Relaxed structures from a DFT study of a free-standing (101) film of 2 cation layers cut from rutile (P42/mnm) TiO2; bare

They can include metastable forms, forms that only their symmetry keeps from distorting, and reference structures, such as a clean host or a free molecule. Many lattices were held, and may come from another functional. Learned potentials proposed many of the starting structures, and made any amorphous part.

A film (8 O and 4 Ti atoms), relaxed in r2SCAN+rVV10 with its symmetry held:
12
Lattice="4.5839 0 0 0 5.4515 0 0 0 17.9" pbc="T T F"
O 3.584 0.987 6.982
O 3.291 3.712 6.982
Ti 4.288 2.403 7.827
Ti 2.587 5.129 7.827
O 1.35 1.385 8.386
O 0.942 4.111 8.386
O 3.641 2.554 9.514
O 3.234 5.279 9.514
Ti 1.996 1.536 10.073
Ti 0.295 4.261 10.073
O 0.999 0.227 10.918
O 1.293 2.952 10.918
